Relaxed point defects in Ga2O3 (C2/m)

Each is one defect in a periodic cell, named by the atoms that it adds and removes. Nearby atoms may have rearranged, and its site needn't be the most stable one. Unless it was free, the lattice is the bulk crystal's, which may come from another functional.

One interstitial P atom (Ga32O48P, charge -3), loosely relaxed in r2SCAN:
81
Lattice="7.5162 1.5195 -5.6376 -6.1277 7.5977 -0.0024 4.7393 7.5977 5.6424" pbc="T T T"
O 3.421 6.006 -5.254
Ga 5.357 6.038 -4.589
Ga 5.169 2.968 -4.525
O 1.034 7.563 -4.239
Ga 2.086 6.089 -3.973
Ga 2.038 9.144 -3.979
O 4.48 1.362 -3.418
O 6.619 2.549 -3.435
O 4.905 4.566 -3.398
O 5.128 7.519 -3.383
O 2.609 3.116 -2.249
O 2.604 6.12 -2.219
O 8.694 7.568 -2.237
O 2.658 9.124 -2.188
O 2.566 12.119 -2.225
Ga -0.557 9.227 -1.899
Ga 5.525 4.551 -1.668
Ga -0.656 6.121 -1.687
Ga 5.394 10.645 -1.667
Ga 5.457 7.585 -1.599
O 6.446 9.137 -1.501
O 0.338 4.59 -1.439
O 6.479 6.079 -1.37
O 0.338 7.665 -1.449
O 6.421 12.143 -1.335
Ga 2.429 1.557 -1.167
Ga 8.359 6.059 -1.077
Ga 8.317 9.087 -1.079
Ga 2.254 4.623 -1.032
Ga 2.261 7.635 -1.031
Ga 2.234 10.62 -1.019
O 0.298 10.668 -1.043
O 4.209 4.671 -0.376
O -1.941 6.015 -0.364
O -1.952 9.151 -0.41
O 4.109 13.677 -0.368
O 4.132 7.594 -0.314
O 10.135 9.082 -0.338
O 4.103 10.682 -0.334
P 0.493 1.562 -0.058
O 2.026 6.145 0.293
O 8.14 7.545 0.278
O 8.127 10.651 0.331
O 2.032 12.216 0.328
O 2.108 9.123 0.398
O 2.276 3.483 0.498
O -3.935 7.175 0.595
Ga 3.957 6.074 1.037
Ga -2.095 10.673 1.028
Ga 3.9 12.186 1.037
Ga 3.873 15.201 1.046
Ga -2.158 7.546 1.087
O 5.945 9.113 1.075
O -0.247 7.601 1.333
Ga 3.942 9.116 1.337
O -0.249 4.517 1.397
O 5.88 6.122 1.41
O 5.805 12.16 1.407
O -0.241 10.653 1.508
Ga 0.834 3.008 1.602
Ga 0.731 6.057 1.627
Ga 6.798 10.634 1.642
Ga 6.894 7.638 1.671
Ga 0.748 9.115 1.66
Ga 0.759 12.195 1.69
O 3.724 4.582 2.246
O 3.35 7.418 2.219
O -2.519 9.129 2.173
O 3.323 10.832 2.218
O 3.526 13.697 2.201
O 4.748 9.135 3.155
O 1.194 9.105 3.439
O 1.128 12.189 3.483
O 1.154 15.148 3.463
Ga 4.022 7.643 4.003
Ga 4.043 10.644 4.001
Ga -2.029 12.188 4.01
O -1.086 13.718 4.315
Ga 0.817 10.633 4.595
Ga 0.824 13.664 4.692
O 2.648 10.644 5.297

One interstitial P atom (Ga32O48P, charge -1), loosely relaxed in r2SCAN:
81
Lattice="7.5162 1.5195 -5.6376 -6.1277 7.5977 -0.0024 4.7393 7.5977 5.6424" pbc="T T T"
O 3.398 6.092 -5.289
Ga 5.331 6.039 -4.65
Ga 5.245 3.052 -4.581
O 7.144 3.091 -4.396
O 1.02 7.533 -4.382
Ga 1.954 9.112 -4.347
Ga 8.236 4.524 -3.962
Ga 2.105 6.096 -3.944
O 5.13 7.497 -3.522
O 4.967 1.509 -3.447
O 4.905 4.565 -3.442
P 2.675 9.117 -2.257
O 2.559 3.011 -2.227
O 2.558 5.975 -2.175
O 8.693 7.624 -2.207
O 2.543 12.252 -2.197
O 4.229 9.126 -2.082
Ga 5.362 4.615 -1.673
Ga -0.731 6.042 -1.684
Ga 5.374 7.666 -1.655
Ga -0.712 9.116 -1.673
Ga 5.377 10.593 -1.66
Ga 5.396 13.668 -1.646
O 0.274 4.53 -1.378
O 6.379 6.115 -1.357
O 0.234 7.565 -1.378
O 0.212 10.683 -1.387
O 6.382 12.145 -1.357
O 6.498 9.128 -1.307
Ga 2.234 1.492 -1.108
Ga 8.293 6.14 -1.05
Ga 2.171 4.487 -1.031
Ga 8.339 9.139 -1.041
Ga 2.118 7.431 -0.893
Ga 2.102 10.801 -0.91
O -2.05 6.052 -0.4
O -2.043 9.108 -0.403
O 10.2 9.124 -0.352
O 4.049 13.695 -0.361
O 4.057 4.549 -0.344
O 4.1 7.49 -0.216
O 4.106 10.752 -0.222
O -4.057 7.586 0.226
O 2.03 2.995 0.341
O 1.976 6.004 0.398
O 8.14 7.609 0.361
O 8.139 10.651 0.385
O 1.994 12.231 0.378
O 2.007 9.126 0.471
Ga -2.17 10.674 0.988
Ga 3.867 15.176 1.037
Ga 3.894 6.078 1.092
Ga -2.199 7.595 1.06
Ga 3.869 9.129 1.07
Ga 3.929 12.164 1.072
O -0.278 4.501 1.332
O -0.266 10.67 1.332
O 5.805 6.08 1.416
O -0.29 7.598 1.35
O 5.78 9.13 1.401
O 5.825 12.19 1.417
Ga 6.778 7.612 1.628
Ga 0.623 6.05 1.692
Ga 0.654 9.129 1.722
Ga 6.778 10.65 1.655
Ga 0.682 12.181 1.687
O -2.387 9.219 2.112
O 3.558 4.561 2.213
O 3.496 7.597 2.24
O 3.518 13.665 2.199
O 3.531 10.652 2.255
O 1.158 12.142 3.443
O 1.195 15.179 3.37
O 1.164 9.148 3.471
Ga 4.006 7.584 3.971
Ga 4.017 10.602 4.008
O -1.1 13.675 4.249
O 5.039 9.087 4.255
Ga 0.829 13.67 4.548
Ga 0.759 10.647 4.614
O 2.656 10.64 5.278

One interstitial P atom (Ga32O48P, charge +1), loosely relaxed in r2SCAN:
81
Lattice="7.5162 1.5195 -5.6376 -6.1277 7.5977 -0.0024 4.7393 7.5977 5.6424" pbc="T T T"
O 3.433 6.126 -5.215
Ga 5.328 5.94 -4.713
Ga 5.267 3.002 -4.595
Ga 1.903 8.96 -4.51
O 0.897 7.431 -4.368
O 7.188 2.979 -4.306
Ga 8.223 4.477 -3.943
Ga 2.044 6.037 -3.946
O 4.901 1.5 -3.449
O 4.949 4.547 -3.442
O 4.6 7.917 -3.105
P 3.106 8.471 -2.706
O 3.275 9.966 -2.333
O 2.571 3.007 -2.222
O 2.549 5.901 -2.19
O 8.657 7.644 -2.196
O 2.528 12.279 -2.185
Ga 5.428 4.536 -1.667
Ga -0.642 9.107 -1.718
Ga 5.323 10.681 -1.673
Ga -0.708 6.047 -1.637
Ga 5.413 13.723 -1.596
O 0.374 10.627 -1.476
O 6.406 6.075 -1.386
O 0.302 7.561 -1.401
Ga 5.51 7.628 -1.419
O 0.262 4.523 -1.312
O 6.402 9.193 -1.329
O 6.376 12.183 -1.328
Ga 2.254 1.503 -1.129
Ga 8.314 9.166 -1.067
Ga 2.186 4.461 -1.018
Ga 8.324 6.138 -1.05
Ga 2.177 7.436 -0.915
Ga 2.218 10.785 -0.932
O -1.974 9.147 -0.428
O 10.178 9.135 -0.358
O 4.114 4.544 -0.341
O 4.033 13.682 -0.347
O -2.014 6.056 -0.236
O 4.153 7.558 -0.187
O 4.129 10.713 -0.202
O -4.014 7.653 0.184
O 8.098 7.619 0.334
O 2.029 9.119 0.289
O 2.049 3.013 0.382
O 2.035 6.012 0.39
O 8.132 10.656 0.355
O 2.022 12.212 0.383
Ga -2.128 7.717 0.925
Ga -2.139 10.705 1.024
Ga 3.942 6.07 1.113
Ga 3.889 9.137 1.093
Ga 3.909 12.161 1.102
Ga 3.782 15.14 1.063
O -0.273 7.545 1.347
O -0.216 10.678 1.288
O -0.35 4.514 1.43
O 5.834 6.069 1.434
O 5.793 9.11 1.433
O 5.792 12.132 1.429
Ga 0.679 9.115 1.632
Ga 0.689 6.017 1.683
Ga 6.802 7.601 1.669
Ga 6.799 10.627 1.656
Ga 0.732 12.173 1.713
O -2.243 9.188 2.119
O 3.466 7.6 2.224
O 3.595 4.577 2.252
O 3.473 10.628 2.254
O 3.455 13.632 2.266
O 1.131 9.141 3.409
O 1.263 15.165 3.385
O 1.16 12.151 3.493
Ga 3.971 7.616 3.956
Ga 4.036 10.6 3.984
O 5.041 9.088 4.27
O -1.094 13.741 4.345
Ga 0.752 10.619 4.592
Ga 0.85 13.689 4.559
O 2.666 10.594 5.261

One interstitial P atom (Ga32O48P, charge +3), loosely relaxed in r2SCAN:
81
Lattice="7.5162 1.5195 -5.6376 -6.1277 7.5977 -0.0024 4.7393 7.5977 5.6424" pbc="T T T"
O 3.455 6.13 -5.286
Ga 5.363 5.957 -4.719
Ga 1.917 8.983 -4.673
Ga 5.275 3.018 -4.588
O 0.863 7.511 -4.363
O 7.2 2.944 -4.252
Ga 1.958 6.054 -4.197
Ga 8.196 4.46 -3.92
O 4.865 1.529 -3.435
O 4.947 4.579 -3.445
O 4.779 7.845 -3.15
P 3.208 8.044 -3.029
O 2.711 6.621 -2.472
O 2.584 3.101 -2.186
O 8.7 7.604 -2.191
O 2.593 12.116 -2.182
O 2.785 9.022 -1.91
Ga 5.411 4.56 -1.666
Ga -0.657 9.152 -1.717
Ga -0.685 6.087 -1.65
Ga 5.405 10.692 -1.635
O 0.354 4.589 -1.376
O 6.441 6.068 -1.389
O 0.319 7.615 -1.387
Ga 5.547 7.629 -1.354
O 0.345 10.656 -1.418
O 6.444 9.19 -1.323
O 6.403 12.215 -1.325
Ga 2.281 1.51 -1.185
Ga 8.359 6.068 -1.069
Ga 8.349 9.145 -1.042
Ga 2.195 10.72 -0.923
Ga 2.162 4.415 -0.847
Ga 2.059 7.626 -0.656
O 4.049 4.614 -0.375
O -1.974 9.191 -0.395
O -1.977 6.064 -0.257
O 10.2 9.149 -0.346
O 4.088 10.648 -0.3
O 4.054 13.647 -0.343
O 4.08 7.57 -0.228
O -3.971 7.669 0.107
O 8.107 7.606 0.309
O 2.033 2.999 0.429
O 1.986 6.023 0.352
O 1.984 9.178 0.449
O 8.157 10.684 0.363
O 2.015 12.179 0.379
Ga -2.12 7.731 0.904
Ga 3.944 6.078 1.101
Ga 3.928 9.158 1.117
Ga -2.216 10.66 1.101
Ga 3.891 12.162 1.079
Ga 3.749 15.166 1.086
O -0.317 4.503 1.421
O 5.823 6.081 1.407
O -0.288 7.573 1.384
O 5.826 9.13 1.424
O -0.325 10.664 1.377
O 5.792 12.121 1.465
Ga 6.811 7.601 1.639
Ga 0.663 6.027 1.715
Ga 0.63 9.143 1.738
Ga 6.856 10.635 1.676
Ga 0.694 12.163 1.678
O 3.557 4.593 2.239
O 3.484 7.606 2.205
O -2.544 9.107 2.203
O 3.537 10.654 2.242
O 3.49 13.646 2.257
O 1.31 15.188 3.337
O 1.181 12.153 3.444
O 1.168 9.137 3.461
Ga 3.967 7.642 3.941
Ga 4.089 10.643 3.975
Ga -2.104 12.225 4.016
O 5.069 9.105 4.271
O -1.084 13.769 4.363
Ga 0.894 13.7 4.485
Ga 0.801 10.64 4.59
O 2.729 10.62 5.257

One interstitial P atom (Ga32O48P, charge +5), loosely relaxed in r2SCAN:
81
Lattice="7.5162 1.5195 -5.6376 -6.1277 7.5977 -0.0024 4.7393 7.5977 5.6424" pbc="T T T"
O 3.396 6.105 -5.304
Ga 5.209 2.965 -4.555
Ga 5.178 6.184 -4.524
O 1.082 7.632 -4.265
O 7.077 3.082 -4.137
Ga 2.064 6.108 -3.982
Ga 2.042 9.193 -4.003
O 4.786 4.573 -3.489
O 4.841 1.458 -3.426
O 4.844 7.726 -3.408
O 2.77 12.164 -2.352
O 2.582 6.112 -2.215
O 8.737 7.591 -2.214
O 2.417 9.179 -2.196
O 2.552 3.033 -2.058
Ga 5.484 4.648 -1.849
Ga -0.626 8.955 -1.774
Ga 5.452 7.636 -1.683
Ga -0.72 5.96 -1.639
Ga 5.536 10.648 -1.514
Ga 5.516 13.71 -1.514
O 6.458 6.107 -1.419
O 6.481 9.127 -1.395
O 0.303 7.469 -1.331
O 6.485 12.181 -1.326
O 0.26 4.38 -1.191
O 0.105 10.626 -1.203
Ga 2.21 1.415 -1.131
Ga 2.234 4.651 -1.104
Ga 2.206 7.612 -1.069
Ga 8.332 6.153 -1.022
Ga 8.38 9.093 -1.018
Ga 2.184 10.576 -0.954
O 4.144 4.619 -0.39
O 4.114 7.607 -0.374
O -1.985 9.07 -0.37
O 4.099 10.627 -0.372
O -1.913 3.043 -0.303
O -2.053 6.104 -0.337
O 10.223 9.076 -0.305
O 4.099 13.659 -0.337
O 2.023 12.154 0.215
O 2.039 9.058 0.344
Ga -1.294 10.65 0.286
O 2.063 5.994 0.391
O 8.148 7.565 0.363
O -4.083 7.715 0.361
O 8.142 10.637 0.377
Ga 0.004 3.073 0.544
O 1.93 3.055 0.767
Ga 3.949 6.156 0.984
Ga -2.178 7.568 0.973
Ga 3.963 9.092 0.991
Ga 3.972 12.16 0.984
Ga 3.912 15.153 1.07
O 5.815 5.987 1.412
O -0.452 4.599 1.455
O -0.317 7.645 1.458
O 5.832 9.135 1.45
O 5.838 12.142 1.47
Ga 6.785 7.568 1.636
O -0.111 10.621 1.615
Ga 0.654 6.052 1.673
Ga 6.864 10.639 1.747
Ga 0.89 12.194 1.726
Ga 0.867 9.035 1.788
O 3.427 10.632 2.049
O 3.6 7.598 2.215
P -3.657 10.644 2.22
O 3.56 13.597 2.223
O 3.376 4.304 2.361
O -2.76 9.38 2.356
O 1.175 15.154 3.403
O 1.349 9.12 3.535
O 1.332 12.136 3.492
Ga 3.844 10.6 3.758
Ga 4.015 7.629 4.014
O -1.06 13.719 4.219
O 4.979 9.23 4.433
Ga 0.834 13.661 4.576
Ga 0.848 10.635 4.653

One interstitial P atom (Ga32O48P, charge -2, atomic moments summing to 0.7 μB), loosely relaxed in r2SCAN:
81
Lattice="7.5162 1.5195 -5.6376 -6.1277 7.5977 -0.0024 4.7393 7.5977 5.6424" pbc="T T T"
O 3.422 6.002 -5.247
Ga 5.333 6.043 -4.563
Ga 5.194 2.976 -4.524
O 1.026 7.539 -4.23
Ga 2.084 6.063 -3.958
Ga 2.04 9.073 -3.921
O 6.765 2.684 -3.532
O 4.599 1.412 -3.395
O 4.902 4.556 -3.396
O 5.108 7.531 -3.38
O 2.632 3.136 -2.265
O 2.567 12.114 -2.264
O 2.587 6.103 -2.201
O 8.706 7.577 -2.238
O 2.663 9.101 -2.161
Ga -0.539 9.226 -1.836
Ga 5.506 4.572 -1.661
Ga -0.674 6.154 -1.686
Ga 5.395 10.642 -1.675
Ga 5.452 7.595 -1.599
O 0.297 4.606 -1.423
O 6.475 6.091 -1.378
O 0.351 7.664 -1.439
O 6.441 9.14 -1.45
O 6.415 12.14 -1.328
Ga 2.527 1.561 -1.245
Ga 8.357 6.053 -1.109
Ga 8.324 9.09 -1.077
O 0.305 10.682 -1.086
Ga 2.236 4.61 -1.013
Ga 2.263 7.616 -1
Ga 2.24 10.632 -1.042
O 4.194 4.655 -0.364
O -1.97 6.041 -0.36
O -1.921 9.139 -0.397
O 4.104 13.684 -0.378
O 4.134 7.588 -0.308
O 10.146 9.091 -0.327
O 4.103 10.67 -0.344
P 0.607 1.44 -0.164
O 2.034 6.141 0.325
O 8.143 7.569 0.291
O 8.127 10.641 0.345
O 2.03 12.22 0.293
O 2.089 9.112 0.397
O 2.237 3.455 0.501
O -3.969 7.189 0.616
Ga 3.971 6.075 1.043
Ga -2.125 10.69 1.046
Ga 3.903 12.205 0.988
Ga 3.869 15.198 1.045
Ga -2.16 7.552 1.089
O 5.883 9.098 1.193
O -0.252 7.578 1.344
Ga 3.915 9.129 1.286
O -0.277 4.493 1.383
O 5.888 6.077 1.401
O 5.789 12.15 1.412
O -0.252 10.647 1.497
Ga 0.744 2.94 1.561
Ga 0.716 6.023 1.631
Ga 6.788 10.632 1.639
Ga 6.872 7.596 1.651
Ga 0.727 9.104 1.662
Ga 0.783 12.163 1.687
O 3.274 10.827 2.132
O 3.698 4.597 2.246
O 3.475 7.48 2.229
O -2.519 9.126 2.17
O 3.518 13.693 2.197
O 1.194 9.107 3.442
O 4.713 9.28 3.358
O 1.198 15.129 3.427
O 1.17 12.162 3.488
Ga 3.877 10.798 3.901
Ga 4.042 7.642 4.035
Ga -2.03 12.181 4.001
O -1.067 13.697 4.296
Ga 0.8 10.62 4.612
Ga 0.826 13.661 4.679
O 2.674 10.624 5.316

One interstitial P atom (Ga32O48P, atomic moments summing to 0.7 μB), loosely relaxed in r2SCAN:
81
Lattice="7.5162 1.5195 -5.6376 -6.1277 7.5977 -0.0024 4.7393 7.5977 5.6424" pbc="T T T"
O 3.408 6.101 -5.28
Ga 5.235 3.054 -4.585
Ga 5.334 6.037 -4.645
Ga 1.905 9.099 -4.486
O 7.133 3.09 -4.382
O 1.005 7.518 -4.379
Ga 8.244 4.512 -3.962
Ga 2.111 6.096 -3.943
O 4.956 1.51 -3.451
O 5.149 7.505 -3.513
O 4.89 4.564 -3.436
P 2.629 9.137 -2.357
O 2.567 3.036 -2.223
O 2.544 6.073 -2.156
O 8.688 7.605 -2.194
O 2.533 12.162 -2.177
O 4.146 9.119 -2.148
Ga 5.376 4.601 -1.675
Ga -0.709 6.052 -1.683
Ga 5.38 7.644 -1.658
Ga -0.717 9.118 -1.684
Ga 5.376 10.605 -1.655
Ga 5.413 13.679 -1.631
O 0.289 4.537 -1.375
O 0.271 7.586 -1.391
O 0.236 10.668 -1.39
O 6.387 6.101 -1.348
O 6.461 9.123 -1.317
O 6.384 12.146 -1.342
Ga 2.246 1.507 -1.116
Ga 2.182 4.513 -1.034
Ga 8.301 6.11 -1.05
Ga 8.321 9.126 -1.033
Ga 2.103 7.463 -0.803
Ga 2.078 10.772 -0.823
O -2.028 6.061 -0.395
O -2.032 9.115 -0.397
O 10.204 9.12 -0.355
O 4.045 13.674 -0.363
O 4.061 4.56 -0.349
O 4.068 7.514 -0.249
O 4.076 10.728 -0.243
O -4.036 7.591 0.215
O 2.041 2.998 0.348
O 1.98 6.002 0.418
O 8.137 7.605 0.353
O 2 9.124 0.447
O 8.135 10.643 0.375
O 1.994 12.227 0.405
Ga -2.179 7.596 1.049
Ga -2.17 10.673 0.997
Ga 3.854 15.171 1.033
Ga 3.901 6.071 1.09
Ga 3.891 9.135 1.082
Ga 3.936 12.167 1.08
O -0.268 7.59 1.33
O -0.26 10.672 1.321
O -0.276 4.485 1.352
O 5.798 6.094 1.413
O 5.79 9.132 1.399
O 5.832 12.188 1.424
Ga 6.79 7.615 1.632
Ga 0.617 6.035 1.71
Ga 0.641 9.128 1.733
Ga 6.79 10.65 1.659
Ga 0.665 12.191 1.704
O -2.367 9.207 2.127
O 3.569 4.559 2.224
O 3.488 7.602 2.217
O 3.52 13.668 2.206
O 3.54 10.648 2.253
O 1.213 15.19 3.368
O 1.158 9.135 3.474
O 1.153 12.144 3.451
Ga 3.99 7.589 3.948
Ga 4.028 10.608 4.012
O 5.039 9.081 4.268
O -1.096 13.696 4.266
Ga 0.851 13.679 4.542
Ga 0.764 10.646 4.619
O 2.66 10.641 5.278

One interstitial P atom (Ga32O48P, charge +2, atomic moments summing to 0.7 μB), loosely relaxed in r2SCAN:
81
Lattice="7.5162 1.5195 -5.6376 -6.1277 7.5977 -0.0024 4.7393 7.5977 5.6424" pbc="T T T"
O 3.431 6.147 -5.221
Ga 1.626 9.093 -5.027
Ga 5.34 5.967 -4.698
Ga 5.222 3.05 -4.53
O 7.127 3.033 -4.256
O 0.928 7.561 -4.282
Ga 8.22 4.488 -3.927
Ga 2.044 6.104 -3.934
O 4.868 1.516 -3.419
O 4.902 4.603 -3.414
O 4.692 7.932 -3.12
P 3.138 8.359 -2.845
O 3.032 9.84 -2.503
O 2.525 2.981 -2.211
O 2.492 5.877 -2.158
O 8.73 7.651 -2.157
O 2.57 12.268 -2.177
Ga 5.425 4.561 -1.653
Ga -0.633 9.116 -1.704
Ga 5.415 10.698 -1.667
Ga -0.697 6.019 -1.613
Ga 5.426 13.73 -1.576
O 6.444 6.077 -1.367
O 0.297 7.557 -1.391
Ga 5.561 7.635 -1.413
O 0.347 10.649 -1.45
O 0.238 4.475 -1.288
O 6.451 9.197 -1.326
O 6.424 12.208 -1.33
Ga 2.285 1.488 -1.095
Ga 2.161 4.426 -0.996
Ga 8.363 6.128 -1.025
Ga 8.343 9.165 -1.015
Ga 2.206 10.771 -0.986
Ga 2.145 7.387 -0.919
O -1.97 9.13 -0.4
O 4.114 4.531 -0.323
O 4.119 7.551 -0.281
O 10.255 9.141 -0.317
O 4.118 10.672 -0.306
O 4.07 13.684 -0.304
O -1.998 6.086 -0.212
O 2.031 9.111 0.226
O -4.06 7.632 0.255
O 2.047 2.993 0.394
O 2.022 5.98 0.4
O 8.122 7.623 0.361
O 8.137 10.651 0.367
O 2.046 12.186 0.39
Ga -2.071 7.724 0.953
Ga 3.903 9.138 1.004
Ga 3.946 6.036 1.056
Ga -2.134 10.696 1.064
Ga 3.926 12.145 1.093
Ga 3.79 15.136 1.134
O -0.21 10.658 1.339
O 5.83 6.087 1.431
O -0.231 7.566 1.39
O 5.791 9.108 1.419
O 5.81 12.169 1.4
O -0.345 4.535 1.474
Ga 0.75 9.121 1.644
Ga 0.716 6.026 1.724
Ga 6.813 7.61 1.694
Ga 6.785 10.644 1.661
Ga 0.731 12.18 1.705
O 3.421 7.599 2.102
O -2.32 9.176 2.154
O 3.531 10.591 2.229
O 3.617 4.589 2.271
O 3.491 13.618 2.283
O 1.207 9.13 3.431
O 1.255 15.16 3.418
O 1.172 12.175 3.488
Ga 3.85 7.598 3.818
Ga 4.025 10.55 3.994
O 4.99 8.986 4.366
O -1.137 13.806 4.393
Ga 0.791 10.632 4.589
Ga 0.866 13.684 4.592
O 2.663 10.614 5.278

One interstitial P atom (Ga32O48P, charge +4, atomic moments summing to 0.8 μB), loosely relaxed in r2SCAN:
81
Lattice="7.5162 1.5195 -5.6376 -6.1277 7.5977 -0.0024 4.7393 7.5977 5.6424" pbc="T T T"
O 3.427 6.186 -5.28
Ga 1.391 9.147 -5.118
Ga 5.332 6.056 -4.647
Ga 5.183 3.142 -4.518
O 7.071 3.07 -4.18
O 0.955 7.647 -4.131
Ga 8.166 4.532 -3.97
Ga 2.036 6.15 -4.003
O 4.784 1.533 -3.482
O 4.847 4.68 -3.402
P 3.862 9.117 -3.419
O 4.756 7.848 -3.286
O 4.77 10.372 -3.288
O 2.775 9.12 -2.357
O 2.581 3.073 -2.219
O 2.422 6.13 -2.2
O 2.616 12.153 -2.221
O 8.877 7.603 -2.1
Ga -0.632 5.915 -1.766
Ga -0.644 9.203 -1.841
Ga 5.454 4.592 -1.675
Ga 5.404 13.71 -1.623
Ga 5.538 7.606 -1.512
Ga 5.518 10.669 -1.514
O 6.487 6.085 -1.391
O 0.338 10.663 -1.42
O 6.457 12.199 -1.417
O 0.298 4.423 -1.336
O 6.489 9.139 -1.319
O 0.109 7.584 -1.194
Ga 2.236 1.61 -1.109
Ga 2.201 4.569 -1.07
Ga 8.384 6.054 -1.018
Ga 2.178 7.531 -0.961
Ga 8.366 9.118 -0.977
Ga 2.212 10.71 -1.032
O 4.111 4.562 -0.37
O -1.99 6.029 -0.365
O 4.099 7.583 -0.373
O -1.986 9.181 -0.391
O 10.338 9.12 -0.288
O 4.101 10.618 -0.339
O 4.098 13.637 -0.3
O 2.031 9.117 0.207
O 2.04 6.011 0.34
Ga -1.299 7.613 0.308
O 8.134 10.665 0.345
O 2.057 2.954 0.383
O 8.142 7.596 0.378
O 2.024 12.128 0.359
O -4.188 7.602 0.765
Ga 3.959 6.045 0.99
Ga 3.968 9.117 0.979
Ga -2.182 10.704 0.991
Ga 3.908 12.113 1.072
Ga 3.825 15.124 1.094
O -0.309 10.544 1.413
O 5.815 12.185 1.373
O -0.317 4.611 1.465
O 5.828 6.093 1.451
O 5.83 9.098 1.469
O -0.098 7.587 1.627
Ga 0.658 12.127 1.634
Ga 6.862 7.597 1.746
Ga 0.907 9.163 1.729
Ga 6.797 10.661 1.658
Ga 0.876 5.998 1.789
O 3.418 7.589 2.042
O 3.598 4.557 2.219
O 3.553 10.557 2.22
O 3.453 13.616 2.216
O 1.181 12.115 3.404
O 1.341 9.099 3.5
O 1.168 15.188 3.577
Ga 3.823 7.555 3.754
Ga 4.012 10.512 4.004
O 4.994 8.929 4.448
O -1.149 13.796 4.439
Ga 0.828 13.574 4.51
Ga 0.834 10.627 4.585
O 2.684 10.665 5.316

One interstitial Ni atom (Ga32NiO48, charge +2, atomic moments summing to 1.9 μB), loosely relaxed in r2SCAN:
81
Lattice="7.5162 1.5195 -5.6376 -6.1277 7.5977 -0.0024 4.7393 7.5977 5.6424" pbc="T T T"
O 3.428 6.165 -5.265
Ga 5.219 3.081 -4.601
Ga 5.276 6.143 -4.574
O 7.1 3.087 -4.329
O 0.979 7.469 -4.341
Ga 1.754 9.064 -4.165
Ga 8.129 4.579 -4.037
Ga 2.072 6.028 -3.992
O 4.923 1.511 -3.468
O 4.87 4.625 -3.455
O 4.921 7.8 -3.368
Ni 3.749 9.887 -2.825
O 2.206 9.064 -2.289
O 2.579 11.971 -2.287
O 2.587 3.043 -2.175
O 2.521 6.069 -2.219
O 8.755 7.551 -2.199
Ga 5.35 4.585 -1.692
Ga -0.745 6.046 -1.685
Ga -0.764 9.095 -1.696
Ga 5.498 7.597 -1.614
Ga 5.742 10.712 -1.486
O 0.271 4.544 -1.381
O 6.452 6.045 -1.426
O 0.214 7.572 -1.361
O 0.171 10.649 -1.403
O 6.523 9.091 -1.32
O 6.519 12.307 -1.312
Ga 8.348 6.033 -1.082
Ga 2.178 1.556 -0.997
Ga 2.179 4.559 -1.043
Ga 2.124 7.54 -1.036
Ga 8.404 9.095 -1.05
Ga 1.997 10.634 -0.964
O 4.104 10.517 -0.557
O 4.072 4.59 -0.351
O 4.072 7.607 -0.41
O 10.228 9.116 -0.358
O 4.067 13.61 -0.39
O -2.055 6.119 -0.324
O -2.044 9.134 -0.32
O 2.037 6.065 0.336
O 8.148 7.564 0.349
O 2.026 9.122 0.306
O 8.135 10.658 0.349
O 2.037 12.136 0.31
O 2.04 3.046 0.397
O -4.123 7.738 0.543
Ga -2.017 7.62 0.949
Ga 3.931 6.094 1.03
Ga 3.936 9.099 0.983
Ga -2.141 10.714 1.02
Ga 3.913 12.155 1.025
Ga 3.835 15.149 1.037
O -0.231 10.683 1.344
O 5.811 12.107 1.342
O -0.344 4.609 1.409
O 5.839 6.112 1.368
O -0.191 7.605 1.386
O 5.831 9.115 1.374
Ga 0.756 6.07 1.676
Ga 6.846 7.614 1.702
Ga 0.744 9.158 1.679
Ga 6.837 10.619 1.705
Ga 0.727 12.209 1.671
O 3.549 10.619 2.128
O 3.588 4.587 2.207
O 3.525 7.612 2.163
O 3.49 13.636 2.196
O -2.224 9.191 2.274
O 1.232 12.216 3.432
O 1.184 9.144 3.455
O 1.175 15.231 3.497
Ga 4.012 7.638 3.927
Ga 4.004 10.639 3.926
Ga -2.09 12.229 3.976
O 5.021 9.14 4.256
O -1.089 13.747 4.283
Ga 0.887 10.7 4.59
Ga 0.809 13.696 4.602
O 2.702 10.686 5.279
